Relaxed structures: amorphous Sn70Ge30 oxide

A learned potential made each cell by melting and quenching, and DFT then relaxed it at 0 K.

A cell of the glass, with its volume free (Ge10O66Sn23), relaxed in r2SCAN+rVV10:
99
Lattice="10.9143 0 0 0 10.9143 0 0 0 10.9143" pbc="T T T"
Sn 9.61 6.669 0.099
O 9.888 3.34 0.151
O 0.606 7.153 0.445
O 1.487 4.782 0.499
O 5.554 8.665 0.544
Sn 3.549 4.944 0.621
O 5.974 2.705 0.69
O 0.676 10.087 0.83
O 4.154 0.492 0.875
O 1.409 1.862 0.986
O 8.363 9.831 1.331
O 7.81 4.152 1.39
O 5.326 5.442 1.457
O 8.651 1.685 1.769
O 9.878 5.677 1.837
Ge 6.105 3.971 1.937
O 2.919 6.436 1.889
Sn 4.811 9.908 1.914
O 3.535 3.465 2.001
Sn 0.955 5.963 2.161
Sn 9.584 3.594 2.256
O 3.019 9.097 2.408
Ge 2.064 2.575 2.502
Ge 8.359 0.173 2.661
Sn 1.104 9.938 2.734
O 0.631 3.77 2.771
O 6.442 10.849 2.755
O 0.56 7.874 3.025
O 5.509 8.427 3.302
O 1.589 0.977 3.437
Sn 3.906 7.291 3.367
O 10.027 10.46 3.352
O 6.171 3.593 3.655
O 9.062 3.425 4.147
O 2.76 2.921 4.238
O 1.553 5.782 4.202
O 8.027 0.54 4.474
O 4.322 5.515 4.465
O 4.251 10.405 4.466
O 9.798 6.242 4.64
O 6.98 6.257 4.642
Sn 6.257 10.139 4.671
Ge 5.973 4.889 4.828
O 1.317 9.661 4.825
O 7.903 8.982 4.88
Sn 0.698 7.493 4.997
O 2.914 7.813 5.024
Sn 2.659 4.599 5.397
Sn 9.541 10.363 5.358
Sn 1.707 1.706 5.485
Sn 9.998 4.436 5.528
Ge 3.018 9.635 5.481
Sn 8.383 7.244 5.649
O 0.774 3.503 5.827
O 10.158 8.497 5.963
O 10.872 0.815 6.181
O 2.725 0.293 6.464
O 5.891 4.343 6.496
O 0.406 5.978 6.591
O 6 10.288 6.601
O 3.127 3.087 6.679
O 8.657 4.536 7.013
O 7.537 1.884 7.126
O 3.246 5.708 7.122
O 3.305 8.936 7.161
O 8.921 10.525 7.365
Ge 6.789 3.338 7.642
O 7.999 7.045 7.557
Sn 7.041 0.169 8.045
Sn 10.497 0.553 8.229
Ge 0.72 5.807 8.287
Sn 3.56 4.019 8.384
Sn 3.527 7.296 8.431
Sn 3.051 10.495 8.42
O 5.273 2.923 8.559
Ge 8.361 5.642 8.555
O 5.445 7.749 8.603
O 0.255 2.277 8.719
O 1.461 7.314 8.748
O 0.991 10.136 8.722
O 1.542 4.37 8.796
O 7.573 4.04 9.138
O 5.107 10.538 9.073
O 3.057 1.327 9.18
O 10.107 5.682 9.186
O 7.428 9.534 9.479
O 3.884 5.719 9.657
O 6.862 1.264 9.829
O 3.087 8.907 9.83
Ge 5.73 8.964 9.79
O 9.383 0.54 9.965
O 9.856 8.582 10.122
O 7.887 6.4 10.165
Sn 4.723 1.658 10.314
O 3.417 3.314 10.311
Sn 1.089 8.808 10.321
Sn 0.974 3.046 10.404
Ge 8.809 9.927 10.588
Sn 7.983 2.609 10.82

A cell of the glass, with its volume free (Ge10O66Sn23), relaxed in r2SCAN+rVV10:
99
Lattice="10.925 0 0 0 10.925 0 0 0 10.925" pbc="T T T"
Ge 0.331 0.875 0.064
O 8.073 4.27 0.09
Ge 9.754 7.205 0.338
O 3.814 9.298 0.401
Sn 10.108 4.086 0.495
Sn 2.395 5.615 0.546
O 6.958 10.25 0.497
Sn 1.842 8.987 0.621
O 10.848 8.506 0.794
Sn 6.591 3.215 1.017
O 3.675 1.836 1.141
O 10.348 1.961 1.145
O 1.285 10.875 1.229
Sn 5.068 10.723 1.328
Ge 5.09 6.095 1.434
O 6.554 6.927 1.693
Sn 7.539 8.636 1.68
O 0.891 6.253 1.785
O 5.263 4.415 1.923
O 3.543 6.72 1.895
O 9.169 6.944 2.024
O 6.098 1.511 2.189
O 2.444 4.272 2.174
O 10.555 4.069 2.501
Ge 3.182 2.736 2.591
O 7.749 3.468 2.687
O 6.06 9.585 2.744
O 1.544 8.866 2.8
O 9.05 9.327 2.869
Sn 10.668 7.924 3.049
O 3.868 10.809 2.965
O 1.733 1.837 3.17
Sn 10.511 2.131 3.215
Ge 1.002 5.071 3.156
O 8.643 1.078 3.413
Ge 7.191 2.067 3.531
Sn 1.884 10.725 3.496
O 4.238 2.775 3.978
O 0.005 0.298 4.063
O 0.523 6.459 4.229
Sn 5 9.908 4.481
O 1.531 4.195 4.614
Sn 9.112 10.413 4.613
O 4.784 8.011 4.721
O 9.931 3.068 4.846
O 10.235 8.798 5.07
O 2.875 10.174 5.148
O 6.579 2.251 5.185
O 7.192 10.203 5.197
Sn 4.945 3.918 5.409
O 3.622 5.597 5.621
O 6.27 5.416 5.705
Sn 1.605 5.635 5.99
O 9.437 6.429 5.997
O 5.001 0.046 6.219
O 8.963 0.857 6.33
Sn 4.881 7.073 6.395
Ge 9.845 2.468 6.453
Ge 10.399 7.792 6.574
Sn 6.871 0.668 6.654
O 1.189 7.463 6.685
Sn 7.871 5.711 6.996
O 6.714 7.554 7.08
O 1.05 10.492 7.131
Sn 3.05 10.491 7.128
O 4.739 3.342 7.219
O 8.705 3.644 7.219
O 0.383 2.213 7.32
O 1.001 4.972 7.707
O 3.915 8.753 7.683
O 9.956 8.88 7.947
O 3.496 1.071 8.228
O 4.224 6.305 8.151
O 6.914 1.67 8.361
O 6.815 4.761 8.542
O 7.281 10.181 8.532
O 8.678 6.668 8.559
Ge 0.273 10.016 8.606
Sn 1.023 3.39 8.834
Sn 4.831 4.524 8.848
Sn 7.495 8.187 8.889
Sn 8.024 3.241 9.159
O 3.047 3.66 9.276
Sn 3.997 7.88 9.53
O 10.015 3.122 9.606
O 1.673 9.646 9.598
O 10.235 0.057 9.785
Ge 6.907 0.392 9.893
O 1.536 1.691 9.998
Sn 3.659 1.872 10.001
O 5.87 8.021 9.975
O 5.409 3.13 10.242
O 5.135 0.486 10.315
O 2.233 7.29 10.344
O 10.235 5.827 10.437
O 4.401 5.736 10.63
O 7.724 1.779 10.68
O 1.156 4.181 10.792
O 8.426 8.249 10.755

A cell of the glass, with its volume free (Ge10O68Sn24), relaxed in r2SCAN+rVV10:
102
Lattice="11.1173 0 0 0 11.1173 0 0 0 11.1173" pbc="T T T"
O 2.664 2.185 0.074
Ge 7.066 3.886 0.068
Sn 9.107 8.322 0.059
O 8.817 3.865 0.446
Ge 9.76 2.11 0.64
O 0.076 3.155 0.607
Sn 6.794 10.491 0.661
Sn 6.051 7.288 0.752
Ge 3.476 9.721 0.774
O 5.173 9.261 1.139
O 10.859 8.594 1.158
O 8.656 10.001 1.201
O 10.887 0.736 1.285
O 8.275 1.506 1.338
Sn 1.101 7.095 1.349
O 2.581 8.414 1.425
Sn 1.69 1.375 1.538
O 6.184 3.514 1.495
O 7.992 7.312 1.54
O 10.454 5.998 1.771
O 3.389 0.075 1.867
O 6.221 0.498 2.246
Sn 10.278 10.121 2.423
O 5.574 6.514 2.635
O 1.047 10.567 2.933
O 1.892 6.236 2.966
Sn 9.069 6.693 3.12
O 1.821 2.309 3.232
Sn 5.991 4.548 3.19
Sn 7.793 1.526 3.281
O 4.04 4.192 3.452
O 8.026 4.971 3.518
Sn 4.849 10.97 3.533
O 10.046 8.484 3.683
O 6.03 9.294 3.652
O 8.875 10.92 3.703
O 9.331 2.562 3.924
O 6.334 2.732 3.999
Ge 3.116 2.929 4.194
O 3.526 9.723 4.279
O 7.753 7.625 4.428
Ge 1.85 10.11 4.402
Ge 2.236 6.862 4.505
Sn 5.724 7.475 4.517
O 4.14 1.452 4.702
O 10.241 6.063 4.683
O 1.325 8.394 4.779
Sn 7.764 9.647 4.826
O 6.65 0.38 4.928
Sn 9.159 4.132 5.109
O 3.869 6.947 5.117
O 5.932 5.543 5.202
O 1.324 0.161 5.554
O 2.593 3.554 5.722
Sn 10.658 7.798 5.718
Sn 5.808 2.02 5.889
O 1.672 6.036 5.981
O 9.309 9.312 6.113
O 7.436 3.239 6.236
O 10.675 3.587 6.243
O 6.385 8.879 6.218
O 8.313 5.508 6.486
Sn 3.484 5.136 6.606
Ge 6.627 4.784 6.697
O 5.053 3.757 6.807
O 0.458 9.057 7.238
O 10.544 6.611 7.436
O 3.413 10.01 7.372
Sn 1.67 10.788 7.431
Sn 0.394 4.782 7.501
O 8.925 1.857 7.644
O 5.787 1.061 7.68
O 4.421 6.316 7.86
Ge 6.828 9.045 7.927
Sn 9.812 9.679 8.066
O 11.044 0.282 8.187
O 2.243 4.668 8.211
O 8.229 8.004 8.225
O 7.908 10.515 8.167
O 2.998 1.285 8.411
O 6.712 5.487 8.367
Sn 8.753 6.065 8.406
Ge 10.368 1.894 8.599
O 0.702 2.821 8.717
Sn 4.437 10.939 8.832
Sn 7.441 1.328 8.894
O 5.426 9.201 8.859
O 10.031 4.53 8.99
Sn 2.69 3.018 9.42
Ge 5.033 5.687 9.44
O 6.961 3.057 9.675
O 4.339 4.091 9.794
O 10.131 9.418 9.921
O 9.441 1.481 10.095
O 6.138 0.422 10.224
O 9.281 6.528 10.307
O 3.185 10.346 10.316
O 4.563 6.988 10.567
O 7.137 8.703 10.729
O 6.556 5.546 10.809
O 1.097 5.926 10.874
Sn 10.458 4.986 11.075

A cell of the glass, with its volume free (Ge10O66Sn23), relaxed in r2SCAN+rVV10:
99
Lattice="10.6949 0 0 0 10.6949 0 0 0 10.6949" pbc="T T T"
O 10.499 0.313 0.02
O 8.279 2.649 0.045
O 6.024 8.486 0.02
O 1.144 6.018 0.284
Ge 4.808 7.035 0.316
O 5.268 0.615 0.462
Sn 9.945 6.719 0.667
Ge 5.352 4.258 0.864
Sn 3.521 1.272 1.246
Sn 1.482 4.3 1.17
O 4.138 5.479 1.226
O 9.992 4.546 1.31
O 0.247 8.317 1.299
O 3.683 7.918 1.376
O 2.194 10.511 1.446
O 6.913 4.608 1.618
Sn 7.52 8.559 1.606
O 8.047 10.453 1.612
O 1.793 2.461 1.784
Sn 0.526 0.758 1.91
O 4.649 2.914 2.01
Sn 8.502 3.364 2.055
O 8.476 6.842 2.074
O 6.032 7.178 2.097
O 9.653 1.794 2.75
O 7.05 2.11 2.767
O 2.034 5.405 2.884
Sn 3.755 6.81 3.025
Ge 0.544 8.398 2.986
O 4.275 0.667 3.075
Ge 6.932 5.92 3.081
O 10.42 10.003 3.285
Sn 8.088 0.451 3.518
Ge 5.405 2.021 3.545
O 2.228 8.472 3.518
O 8.138 4.69 3.685
O 5.206 5.322 3.657
O 7.453 9.197 3.675
O 10.616 7.016 3.799
O 1.621 0.835 3.891
O 4.671 8.558 4.087
Sn 3.157 10.108 4.273
O 6.333 0.759 4.634
O 7.057 6.857 4.675
Sn 1.247 5.914 4.817
Ge 6.31 8.444 4.774
Ge 0.262 0.292 4.926
O 4.757 2.755 5.003
O 3.295 6.417 4.987
O 9.143 0.182 5.307
O 10.453 4.587 5.318
O 8.344 2.659 5.442
Sn 4.397 4.675 5.489
O 2.328 4.234 5.603
O 1.202 9.705 5.639
Sn 8.383 4.614 5.68
O 0.166 1.714 6.01
O 3.784 10.672 6.058
O 6.365 4.723 6.245
O 6.066 9.264 6.33
O 0.383 7.085 6.412
Sn 5.61 0.642 6.504
Ge 9.067 1.591 6.692
Sn 0.829 3.526 6.7
O 8.601 5.896 7.192
O 2.79 7.759 7.179
O 7.421 1.171 7.404
Sn 1.058 8.804 7.394
O 9.699 3.167 7.644
O 4.243 4.694 7.695
O 6.137 7.21 7.738
Sn 4.563 8.317 7.655
O 2.022 2.385 7.822
Ge 10.063 6.652 7.903
O 9.601 8.609 7.904
O 5.161 1.937 8.013
O 0.748 5.098 8.077
O 9.832 0.705 8.235
Sn 6.24 5.348 8.201
O 4.875 10.041 8.561
O 1.652 10.165 8.64
O 7.482 3.857 8.66
Sn 3.657 3.025 8.823
O 0.716 7.485 8.994
Sn 2.176 6.127 9.188
Sn 1.023 1.209 9.254
Sn 6.849 2.046 9.29
Sn 9.447 3.863 9.536
O 3.834 7.257 9.469
Sn 9.253 9.873 9.492
O 9.347 5.868 9.599
O 7.342 0.041 9.678
O 2.804 4.384 10.044
O 2.909 1.596 10.058
Ge 5.72 10.071 10.08
O 0.419 2.982 10.154
O 5.313 3.148 10.17
O 5.886 5.718 10.22
O 8.715 8.311 10.599

A cell of the glass, with its volume free (Ge10O66Sn23), relaxed in r2SCAN+rVV10:
99
Lattice="10.8427 0 0 0 10.8427 0 0 0 10.8427" pbc="T T T"
Sn 5.335 5.506 0.064
Sn 7.985 7.989 0.175
O 2.896 10.397 0.207
O 9.15 2.481 0.282
O 7.251 0.158 0.395
O 0.491 0.437 0.372
O 6.69 3.944 0.373
Sn 9.226 0.498 0.568
O 6.55 6.792 0.917
O 4.658 8.654 0.929
O 9.378 9.325 0.911
Sn 5.384 10.508 0.942
O 0.475 5.268 1.042
O 1.385 8.193 1.045
O 4.995 1.647 1.184
Ge 7.975 3.357 1.369
O 9.067 7.094 1.757
Sn 0.775 9.836 1.92
O 4.378 5.88 1.982
O 6.979 8.968 2.057
Ge 10.075 5.716 2.21
O 8.904 4.439 2.351
O 9.981 0.264 2.49
Sn 5.442 7.629 2.636
O 7.636 2.199 2.657
O 3.126 3.179 2.76
O 4.659 10.635 2.928
Sn 8.742 8.978 3.012
Sn 4.724 1.804 3.144
Ge 4.051 4.671 3.208
O 5.583 3.685 3.315
O 1.829 10.695 3.325
O 10.676 8.728 3.4
O 3.686 7.982 3.512
O 0.082 5.831 3.737
O 0.505 2.403 3.883
O 6.242 6.435 4.021
Sn 3.253 9.7 4.263
Sn 10.16 0.938 4.41
Sn 7.289 3.155 4.455
O 8.567 10.431 4.475
O 8.676 7.643 4.6
O 6.187 1.315 4.74
Sn 2.087 3.115 4.726
O 3.12 4.893 4.683
O 6.142 8.919 4.67
O 3.577 1.608 4.78
O 8.327 4.759 5.011
Sn 10.72 7.343 4.972
Ge 7.006 7.405 5.317
O 8.97 2.259 5.393
O 1.496 8.366 5.461
Sn 6.948 10.44 5.731
O 5.861 3.51 5.939
O 0.23 0.226 6.075
O 0.733 4.132 6.145
O 3.254 10.247 6.162
Sn 9.596 4.042 6.336
Sn 4.681 1.891 6.504
O 2.827 2.832 6.723
O 6.847 6.321 6.746
O 10.066 6.366 6.734
O 7.439 8.629 6.81
Sn 1.672 9.5 7.111
O 5.654 0.266 7.187
O 8.142 0.317 7.21
O 2.041 6.53 7.455
Sn 2.218 4.537 7.572
Sn 6.089 4.612 7.591
O 10.556 8.954 7.626
O 8.103 4.087 7.749
O 4.149 5.294 7.703
O 4.985 7.972 7.668
Sn 10.052 0.428 7.793
O 10.026 2.453 8.144
Ge 3.605 7.026 8.179
Ge 10.082 7.364 8.219
Ge 6.689 7.621 8.171
O 5.106 2.886 8.262
O 1.156 0.125 8.518
O 2.662 8.657 8.697
Sn 7.005 0.162 8.983
O 8.506 7.352 9.046
O 6.307 5.969 9.147
Ge 8.737 3.139 9.217
O 7.301 2.132 9.31
O 1.254 4.216 9.251
O 9.112 10.783 9.479
O 0.224 6.87 9.579
O 6.737 8.93 9.566
O 2.729 2.016 9.74
O 5.14 0.361 9.811
O 9.346 4.677 9.923
O 3.744 6.739 10.008
Ge 1.861 0.611 10.087
Sn 4.664 2.351 10.146
Ge 0.175 5.193 10.168
O 4.038 4.13 10.598
Sn 2.925 8.406 10.727

A cell of the glass, with its volume free (Ge10O68Sn24), relaxed in r2SCAN+rVV10:
102
Lattice="10.906 0 0 0 10.906 0 0 0 10.906" pbc="T T T"
Sn 9.163 7.53 0.005
O 0.464 4.687 0.3
O 5.003 8.422 0.275
O 4.851 5.535 0.465
O 8.469 3.806 0.668
Ge 3.953 7.059 0.695
O 7.837 9.206 0.718
Sn 3.985 10.378 0.679
O 10.519 8.641 0.905
O 2.852 3.313 0.951
Ge 8.71 10.716 1.045
O 2.409 9.365 1.12
O 6.115 3.488 1.239
O 7.542 1.041 1.413
O 10.708 2.347 1.454
O 9.336 6.181 1.46
O 4.213 0.915 1.924
Sn 1.159 3.837 2.055
Sn 4.407 4.141 2.053
Sn 7.703 2.779 2.348
O 3.939 7.321 2.444
O 9.741 10.469 2.447
O 2.662 5.202 2.614
O 5.654 9.311 2.918
O 1.666 1.991 3.08
Ge 9.092 6.355 3.14
Sn 10.813 1.073 3.257
O 5.649 5.385 3.279
O 7.893 7.747 3.306
Ge 3.376 1.263 3.461
O 4.105 2.924 3.542
O 0.025 4.711 3.482
O 9.238 2.279 3.64
Sn 5.796 7.448 3.744
O 2.655 10.516 3.742
O 8.335 4.86 3.752
Ge 2.994 6.47 3.87
O 6.701 2.782 4.107
O 10.109 7.281 4.291
O 1.717 7.68 4.287
Sn 9.226 9.214 4.276
Ge 6.234 10.242 4.282
O 7.903 10.699 4.304
O 5.087 0.595 4.581
O 0.009 10.336 4.581
Sn 9.77 3.779 4.914
O 4.251 7.041 4.934
Sn 6.509 4.517 4.997
Sn 1.828 9.552 5.213
O 3.046 1.719 5.299
O 2.304 5.332 5.255
O 0.137 2.22 5.374
O 6.785 6.416 5.413
O 6.149 8.879 5.451
Sn 0.661 6.514 5.718
Sn 4.92 1.923 6.051
O 4.861 3.978 6.177
Ge 1.594 1.944 6.264
O 8.152 3.939 6.322
O 10.396 5.064 6.273
O 8.853 8.822 6.286
O 0.577 8.413 6.486
O 3.293 9.187 6.647
O 1.512 0.233 6.78
Sn 7.255 7.75 6.776
Sn 3.204 4.918 7.104
O 6.53 1.848 7.153
O 2.305 3.068 7.372
O 1.603 6.18 7.59
O 4.467 6.39 7.643
O 9.882 0.053 7.658
O 4.224 0.744 7.698
O 8.506 6.535 7.694
Ge 4.147 8.071 7.741
Ge 8.559 4.786 7.889
Sn 10.19 9.01 7.902
O 5.926 8.488 8.142
Sn 2.635 10.535 8.346
O 7.083 4.433 8.846
Sn 5.803 1.288 8.92
Ge 8.996 0.665 8.984
O 9.981 4.651 9.004
O 7.368 10.876 8.97
O 0.903 9.644 9.057
O 8.807 2.366 9.152
O 2.833 4.625 9.212
O 8.663 8.677 9.21
O 3.436 8.852 9.153
Sn 1.005 5.503 9.421
O 0.862 2.48 9.56
O 10.84 7.228 9.594
O 4.821 2.785 9.72
Sn 2.804 2.698 9.94
Sn 6.635 9.038 9.998
O 2.874 0.612 10.108
O 5.468 10.712 10.328
Sn 10.123 3.105 10.521
O 9.709 0.274 10.581
O 7.298 6.81 10.552
Sn 6.802 4.83 10.743
Sn 1.218 8.563 10.72
O 2.367 6.868 10.805
